Relaxed structures: SrAu4ZnIn

In SrAu4ZnIn, every Sr atom was replaced by Ca, Ba or La. Each began in the structure of SrAu4ZnIn, and the atoms and the lattice relaxed within its symmetry.

SrAu4ZnIn (I-4m2), relaxed in GAM (VASP):
{"group": "I-4m2", "cell": {"a": 7.376, "c": 5.73}, "sites": [["Au", "8g", 0.1968, 0.1968, 0.5], ["In", "2c", 0, 0.5, 0.25], ["Sr", "2a", 0, 0, 0], ["Zn", "2d", 0, 0.5, 0.75]]}

SrAu4ZnIn (I-4m2), relaxed in LDA (Quantum ESPRESSO):
{"group": "I-4m2", "cell": {"a": 7.014, "c": 5.391}, "sites": [["Au", "8g", 0.1964, 0.1964, 0.5], ["In", "2c", 0, 0.5, 0.25], ["Sr", "2a", 0, 0, 0], ["Zn", "2d", 0, 0.5, 0.75]]}

SrAu4ZnIn (I-4m2), relaxed in HISS (our DFT code):
{"group": "I-4m2", "cell": {"a": 7.159, "c": 5.541}, "sites": [["Au", "8g", 0.1958, 0.1958, 0.5], ["In", "2c", 0, 0.5, 0.25], ["Sr", "2a", 0, 0, 0], ["Zn", "2d", 0, 0.5, 0.75]]}

SrAu4ZnIn (I-4m2), relaxed in HSE06 (our DFT code):
{"group": "I-4m2", "cell": {"a": 7.182, "c": 5.549}, "sites": [["Au", "8g", 0.1954, 0.1954, 0.5], ["In", "2c", 0, 0.5, 0.25], ["Sr", "2a", 0, 0, 0], ["Zn", "2d", 0, 0.5, 0.75]]}

CaAu4ZnIn (I-4m2), relaxed in GAM (VASP):
{"group": "I-4m2", "cell": {"a": 7.243, "c": 5.685}, "sites": [["Au", "8g", 0.2004, 0.2004, 0.5], ["Ca", "2a", 0, 0, 0], ["In", "2c", 0, 0.5, 0.25], ["Zn", "2d", 0, 0.5, 0.75]]}

CaAu4ZnIn (I-4m2), relaxed in LDA (Quantum ESPRESSO):
{"group": "I-4m2", "cell": {"a": 6.922, "c": 5.339}, "sites": [["Au", "8g", 0.1991, 0.1991, 0.5], ["Ca", "2a", 0, 0, 0], ["In", "2c", 0, 0.5, 0.25], ["Zn", "2d", 0, 0.5, 0.75]]}

CaAu4ZnIn (I-4m2), relaxed in r2SCAN (our DFT code):
{"group": "I-4m2", "cell": {"a": 7.056, "c": 5.462}, "sites": [["Au", "8g", 0.199, 0.199, 0.5], ["Ca", "2a", 0, 0, 0], ["In", "2c", 0, 0.5, 0.25], ["Zn", "2d", 0, 0.5, 0.75]]}

CaAu4ZnIn (I-4m2), relaxed in HISS (our DFT code):
{"group": "I-4m2", "cell": {"a": 7.056, "c": 5.488}, "sites": [["Au", "8g", 0.1993, 0.1993, 0.5], ["Ca", "2a", 0, 0, 0], ["In", "2c", 0, 0.5, 0.25], ["Zn", "2d", 0, 0.5, 0.75]]}

CaAu4ZnIn (I-4m2), relaxed in HSE06 (our DFT code):
{"group": "I-4m2", "cell": {"a": 7.071, "c": 5.501}, "sites": [["Au", "8g", 0.1991, 0.1991, 0.5], ["Ca", "2a", 0, 0, 0], ["In", "2c", 0, 0.5, 0.25], ["Zn", "2d", 0, 0.5, 0.75]]}

BaAu4ZnIn (I-4m2), unstable to distortion according to a learned potential, relaxed in GAM (VASP):
{"group": "I-4m2", "cell": {"a": 7.495, "c": 5.865}, "sites": [["Au", "8g", 0.1939, 0.1939, 0.5], ["Ba", "2a", 0, 0, 0], ["In", "2c", 0, 0.5, 0.25], ["Zn", "2d", 0, 0.5, 0.75]]}

BaAu4ZnIn (I-4m2), unstable to distortion according to a learned potential, relaxed in LDA (Quantum ESPRESSO):
{"group": "I-4m2", "cell": {"a": 7.103, "c": 5.503}, "sites": [["Au", "8g", 0.194, 0.194, 0.5], ["Ba", "2a", 0, 0, 0], ["In", "2c", 0, 0.5, 0.25], ["Zn", "2d", 0, 0.5, 0.75]]}

BaAu4ZnIn (I-4m2), unstable to distortion according to a learned potential, relaxed in r2SCAN (our DFT code):
{"group": "I-4m2", "cell": {"a": 7.252, "c": 5.656}, "sites": [["Au", "8g", 0.1934, 0.1934, 0.5], ["Ba", "2a", 0, 0, 0], ["In", "2c", 0, 0.5, 0.25], ["Zn", "2d", 0, 0.5, 0.75]]}

BaAu4ZnIn (I-4m2), unstable to distortion according to a learned potential, relaxed in HISS (our DFT code):
{"group": "I-4m2", "cell": {"a": 7.243, "c": 5.672}, "sites": [["Au", "8g", 0.1937, 0.1937, 0.5], ["Ba", "2a", 0, 0, 0], ["In", "2c", 0, 0.5, 0.25], ["Zn", "2d", 0, 0.5, 0.75]]}

BaAu4ZnIn (I-4m2), unstable to distortion according to a learned potential, relaxed in HSE06 (our DFT code):
{"group": "I-4m2", "cell": {"a": 7.263, "c": 5.68}, "sites": [["Au", "8g", 0.1934, 0.1934, 0.5], ["Ba", "2a", 0, 0, 0], ["In", "2c", 0, 0.5, 0.25], ["Zn", "2d", 0, 0.5, 0.75]]}

LaAu4ZnIn (I-4m2), relaxed in GAM (VASP):
{"group": "I-4m2", "cell": {"a": 7.315, "c": 5.688}, "sites": [["Au", "8g", 0.1961, 0.1961, 0.5], ["In", "2c", 0, 0.5, 0.25], ["La", "2a", 0, 0, 0], ["Zn", "2d", 0, 0.5, 0.75]]}

LaAu4ZnIn (I-4m2), relaxed in LDA (Quantum ESPRESSO):
{"group": "I-4m2", "cell": {"a": 7.007, "c": 5.387}, "sites": [["Au", "8g", 0.1961, 0.1961, 0.5], ["In", "2c", 0, 0.5, 0.25], ["La", "2a", 0, 0, 0], ["Zn", "2d", 0, 0.5, 0.75]]}

LaAu4ZnIn (I-4m2), relaxed in r2SCAN (our DFT code):
{"group": "I-4m2", "cell": {"a": 7.138, "c": 5.515}, "sites": [["Au", "8g", 0.196, 0.196, 0.5], ["In", "2c", 0, 0.5, 0.25], ["La", "2a", 0, 0, 0], ["Zn", "2d", 0, 0.5, 0.75]]}

LaAu4ZnIn (I-4m2), relaxed in HISS (our DFT code):
{"group": "I-4m2", "cell": {"a": 7.136, "c": 5.515}, "sites": [["Au", "8g", 0.1954, 0.1954, 0.5], ["In", "2c", 0, 0.5, 0.25], ["La", "2a", 0, 0, 0], ["Zn", "2d", 0, 0.5, 0.75]]}

LaAu4ZnIn (I-4m2), relaxed in HSE06 (our DFT code):
{"group": "I-4m2", "cell": {"a": 7.148, "c": 5.527}, "sites": [["Au", "8g", 0.1955, 0.1955, 0.5], ["In", "2c", 0, 0.5, 0.25], ["La", "2a", 0, 0, 0], ["Zn", "2d", 0, 0.5, 0.75]]}

LaAu4ZnIn (I-4m2), held on the lattice of SrAu4ZnIn, relaxed in PBEsol (our DFT code):
{"group": "I-4m2", "cell": {"a": 7.099, "c": 5.462}, "sites": [["Au", "8g", 0.1959, 0.1959, 0.5], ["In", "2c", 0, 0.5, 0.25], ["La", "2a", 0, 0, 0], ["Zn", "2d", 0, 0.5, 0.75]]}

LaAu4ZnIn (I-4m2), held on the lattice of SrAu4ZnIn, relaxed in GAM (VASP):
{"group": "I-4m2", "cell": {"a": 7.376, "c": 5.729}, "sites": [["Au", "8g", 0.1959, 0.1959, 0.5], ["In", "2c", 0, 0.5, 0.25], ["La", "2a", 0, 0, 0], ["Zn", "2d", 0, 0.5, 0.75]]}

LaAu4ZnIn (I-4m2), held on the lattice of SrAu4ZnIn, relaxed in LDA (Quantum ESPRESSO):
{"group": "I-4m2", "cell": {"a": 7.014, "c": 5.391}, "sites": [["Au", "8g", 0.1961, 0.1961, 0.5], ["In", "2c", 0, 0.5, 0.25], ["La", "2a", 0, 0, 0], ["Zn", "2d", 0, 0.5, 0.75]]}

LaAu4ZnIn (I-4m2), held on the lattice of SrAu4ZnIn, relaxed in r2SCAN (our DFT code):
{"group": "I-4m2", "cell": {"a": 7.16, "c": 5.523}, "sites": [["Au", "8g", 0.1959, 0.1959, 0.5], ["In", "2c", 0, 0.5, 0.25], ["La", "2a", 0, 0, 0], ["Zn", "2d", 0, 0.5, 0.75]]}

LaAu4ZnIn (I-4m2), held on the lattice of SrAu4ZnIn, relaxed in HISS (our DFT code):
{"group": "I-4m2", "cell": {"a": 7.159, "c": 5.541}, "sites": [["Au", "8g", 0.1953, 0.1953, 0.5], ["In", "2c", 0, 0.5, 0.25], ["La", "2a", 0, 0, 0], ["Zn", "2d", 0, 0.5, 0.75]]}

LaAu4ZnIn (I-4m2), held on the lattice of SrAu4ZnIn, relaxed in HSE06 (our DFT code):
{"group": "I-4m2", "cell": {"a": 7.182, "c": 5.549}, "sites": [["Au", "8g", 0.1953, 0.1953, 0.5], ["In", "2c", 0, 0.5, 0.25], ["La", "2a", 0, 0, 0], ["Zn", "2d", 0, 0.5, 0.75]]}
